ScIr2AgB2 (Cmmm)

This crystal was built from ScIr2RhB2 (Cmmm; itself a constructed crystal) by replacing Rh by Ag.

Structure relaxed by r2SCAN in our DFT code. Relaxed separately: the hybrid HSE06 (our DFT code), PBEsol (our DFT code) and the machine-learned potential PET-OMat-S.

Computing times, on virtual CPUs of a shared AMD EPYC server
Method | k-points | One run
r2SCAN (our DFT code) | 8×8×12 | 59 s on 1 CPU
r2SCAN (GPAW) | 8×8×12 | not given
PBEsol (our DFT code) | 8×8×12 | 34 s on 1 CPU
MS0 (VASP) | 8×8×12 | not given
r2SCAN+D3(BJ)-ATM (our DFT code) | 8×8×12 | 31 s on 1 CPU
HSE06 (our DFT code) | 7×7×10 | 42 s on 4 CPUs
PET-OMat-S | n/a | under 1 s on 1 CPU
One run is the wall time to compute the 6-atom cell from scratch, at fixed geometry with those k-points, plus any analysis of its bands, orbitals and charges, which differs between methods.

A machine-learned potential finds that this structure, once disturbed, distorts and gains at least 145 meV per atom. HSE06 tends to make a metal's bands too wide and its moments too large, so a GGA is often nearer to measurement. The density of states is a broadened average over interpolated bands, and can be 20% or more from the value at the Fermi level itself.

The crystal is orthorhombic (Cmmm). Its primitive cell in POSCAR format:
ScIr2AgB2
1.0
2.6954 -4.6242 0
2.6954 4.6242 0
0 0 3.3013
B Sc Ag Ir
2 1 1 2
Direct
0.7073 0.2927 0
0.2927 0.7073 0
0 0 0
0.5 0.5 0.5
0 0.5 0.5
0.5 0 0.5

Property | r2SCAN | HSE06 | PBEsol | PET-OMat-S
Formation energy (eV/atom) | −0.291 | −0.326 | −0.273 | −0.255
Volume per atom (Å³) | 13.72 | 13.66 | 13.43 | 13.80
Bulk modulus (GPa) | n/a | n/a | 196 | 177
Density of states at E_F (states/eV per atom) | 0.43 | 0.31 | 0.46 | n/a
Shear modulus (GPa) | n/a | n/a | 90 | 75
Debye temperature from elasticity (K) | n/a | n/a | 391 | 360
Highest phonon at Γ (cm⁻¹) | n/a | 672 | 668 | 643

It has no band gap in r2SCAN, and the states at the Fermi level are mainly Sc d and Ir d. It has none in HSE06 either.

At 0 K, PBEsol finds no imaginary vibration at the zone centre, though HSE06 finds it unstable, with imaginary vibration at the zone centre (down to 74i cm⁻¹).